Relaxed crystal structures

YTa3N6 (I4/mmm), relaxed in r2SCAN:
{"group": "I4/mmm", "cell": {"a": 5.697, "c": 15.821}, "sites": [["Y", "4e", 0, 0, 0.2837], ["Ta", "4e", 0, 0, 0.0867], ["Ta", "8g", 0, 0.5, 0.1016], ["N", "8i", 0.2907, 0, 0], ["N", "16m", 0.2398, 0.2398, 0.1484]]}

YTa3N6 (Cmcm), relaxed in r2SCAN:
{"group": "Cmcm", "cell": {"a": 9.168, "b": 10.224, "c": 10.473}, "sites": [["Y", "8g", 0.313, 0.3867, 0.25], ["Ta", "8f", 0, 0.1442, 0.0832], ["Ta", "16h", 0.3363, 0.1296, 0.0743], ["N", "4c", 0, 0.046, 0.25], ["N", "8g", 0.3327, 0.0673, 0.25], ["N", "4b", 0, 0.5, 0], ["N", "8e", 0.1745, 0, 0], ["N", "8f", 0, 0.2347, 0.6093], ["N", "16h", 0.3313, 0.2422, 0.6088]]}

YTa3N6 (P21/c), relaxed in r2SCAN:
{"group": "P2_1/n", "cell": {"a": 9.975, "b": 11.131, "c": 9.269, "beta": 108.15}, "sites": [["Y", "4e", 0.7561, 0.6531, 0.3537], ["Y", "4e", 0.7569, 0.6599, 0.9865], ["Ta", "4e", 0.4112, 0.0923, 0.2075], ["Ta", "4e", 0.4254, 0.1058, 0.5495], ["Ta", "4e", 0.417, 0.1105, 0.8807], ["Ta", "4e", 0.416, 0.6203, 0.226], ["Ta", "4e", 0.4668, 0.6135, 0.5733], ["Ta", "4e", 0.4257, 0.6013, 0.8907], ["N", "4e", 0.2023, 0.1553, 0.1427], ["N", "4e", 0.2054, 0.1577, 0.4892], ["N", "4e", 0.203, 0.1631, 0.8151], ["N", "4e", 0.1185, 0.4778, 0.1184], ["N", "4e", 0.1162, 0.4764, 0.4577], ["N", "4e", 0.1204, 0.4767, 0.7862], ["N", "4e", 0.5366, 0.7772, 0.2632], ["N", "4e", 0.5152, 0.7899, 0.5895], ["N", "4e", 0.5304, 0.784, 0.9242], ["N", "4e", 0.4188, 0.433, 0.2155], ["N", "4e", 0.4232, 0.4276, 0.5624], ["N", "4e", 0.4155, 0.4233, 0.8929]]}

YTa3N6 (C2/m), relaxed in r2SCAN:
{"group": "C2/m", "cell": {"a": 5.36, "b": 9.27, "c": 5.861, "beta": 107.53}, "sites": [["Y", "2c", 0, 0, 0.5], ["Ta", "2b", 0, 0.5, 0], ["Ta", "4g", 0, 0.168, 0], ["N", "4i", 0.2198, 0, 0.1999], ["N", "8j", 0.2365, 0.3392, 0.1941]]}

YTa3N6 (P63/m), relaxed in r2SCAN:
{"group": "P6_3/m", "cell": {"a": 9.689, "c": 3.148}, "sites": [["Y", "2c", "1/3", "2/3", 0.25], ["Ta", "6h", 0.3535, 1.0083, 0.25], ["N", "6h", 0.5952, 0.123, 0.25], ["N", "6h", 0.3361, 0.1284, 0.75]]}

YTa3N6 (P212121), relaxed in r2SCAN:
{"group": "P2_12_12_1", "cell": {"a": 9.496, "b": 9.276, "c": 11.129}, "sites": [["Y", "4a", 0.7564, 0.4001, 0.9052], ["Y", "4a", 0.76, 0.7694, 0.9083], ["Ta", "4a", 0.4129, 0.0961, 0.3626], ["Ta", "4a", 0.4145, 0.4293, 0.3407], ["Ta", "4a", 0.4202, 0.7604, 0.354], ["Ta", "4a", 0.4585, 0.0649, 0.8669], ["Ta", "4a", 0.4167, 0.4045, 0.8744], ["Ta", "4a", 0.4369, 0.7344, 0.8478], ["N", "4a", 0.2021, 0.0843, 0.4138], ["N", "4a", 0.2045, 0.4151, 0.4075], ["N", "4a", 0.2086, 0.757, 0.4072], ["N", "4a", 0.1201, 0.089, 0.7234], ["N", "4a", 0.117, 0.4162, 0.7245], ["N", "4a", 0.1184, 0.7545, 0.7318], ["N", "4a", 0.515, 0.0834, 0.0415], ["N", "4a", 0.5359, 0.4151, 0.0288], ["N", "4a", 0.5308, 0.7492, 0.0292], ["N", "4a", 0.4179, 0.084, 0.6779], ["N", "4a", 0.4178, 0.4087, 0.6842], ["N", "4a", 0.4238, 0.7495, 0.6714]]}

YTa3N6 (P21/c), relaxed in r2SCAN:
{"group": "P2_1/n", "cell": {"a": 11.102, "b": 9.53, "c": 9.279, "beta": 89.98}, "sites": [["Y", "4e", 0.6541, 0.7526, 0.4034], ["Y", "4e", 0.6558, 0.7641, 0.7716], ["Ta", "4e", 0.106, 0.4285, 0.0821], ["Ta", "4e", 0.0936, 0.3998, 0.4109], ["Ta", "4e", 0.1101, 0.4225, 0.7375], ["Ta", "4e", 0.6173, 0.456, 0.0708], ["Ta", "4e", 0.6215, 0.4126, 0.4073], ["Ta", "4e", 0.5991, 0.4405, 0.7366], ["N", "4e", 0.155, 0.2032, 0.0882], ["N", "4e", 0.1631, 0.2002, 0.4165], ["N", "4e", 0.1574, 0.2097, 0.7446], ["N", "4e", 0.482, 0.1123, 0.0883], ["N", "4e", 0.4706, 0.1207, 0.4179], ["N", "4e", 0.479, 0.1199, 0.7461], ["N", "4e", 0.7903, 0.5132, 0.0851], ["N", "4e", 0.777, 0.5361, 0.4189], ["N", "4e", 0.7842, 0.5319, 0.7476], ["N", "4e", 0.4293, 0.4196, 0.0867], ["N", "4e", 0.4306, 0.4127, 0.4126], ["N", "4e", 0.4225, 0.4263, 0.7459]]}

YTa3N6 (P63/m), relaxed in r2SCAN:
{"group": "P6_3/m", "cell": {"a": 9.588, "c": 9.326}, "sites": [["Y", "4f", "1/3", "2/3", 0.0727], ["Y", "2b", 0, 0, 0], ["Ta", "6h", 0.352, 0.9799, 0.75], ["Ta", "12i", 0.3514, 1.0064, 0.0856], ["N", "6h", 0.5993, 0.1268, 0.75], ["N", "12i", 0.6, 0.1219, 0.0821], ["N", "6h", 0.2972, 0.1056, 0.25], ["N", "12i", 0.3072, 0.1137, 0.5798]]}

YTa3N6 (R3), relaxed in r2SCAN:
{"group": "R3", "cell": {"a": 5.413, "c": 14.369}, "sites": [["Y", "3a", 0, 0, 0.358], ["Ta", "3a", 0, 0, 0.1284], ["Ta", "3a", 0, 0, 0.6249], ["Ta", "3a", 0, 0, 0.838], ["N", "9b", 0.3172, -0.0079, 0.2274], ["N", "9b", 0.6869, -0.0675, 0.7303]]}

YTa3N6 (P21/m), relaxed in r2SCAN:
{"group": "P2_1/m", "cell": {"a": 7.026, "b": 3.96, "c": 9.776, "beta": 106.41}, "sites": [["Y", "2e", 0.0839, 0.25, 0.3659], ["Ta", "2e", 0.2512, 0.25, 0.8218], ["Ta", "2e", 0.527, 0.25, 0.6344], ["Ta", "2e", 0.8217, 0.25, 0.9393], ["N", "2e", 0.1415, 0.25, 0.0116], ["N", "2e", 0.189, 0.25, 0.6151], ["N", "2e", 0.4348, 0.25, 0.4097], ["N", "2e", 0.5281, 0.25, 0.8466], ["N", "2e", 0.8084, 0.25, 0.1556], ["N", "2e", 0.8292, 0.25, 0.7303]]}
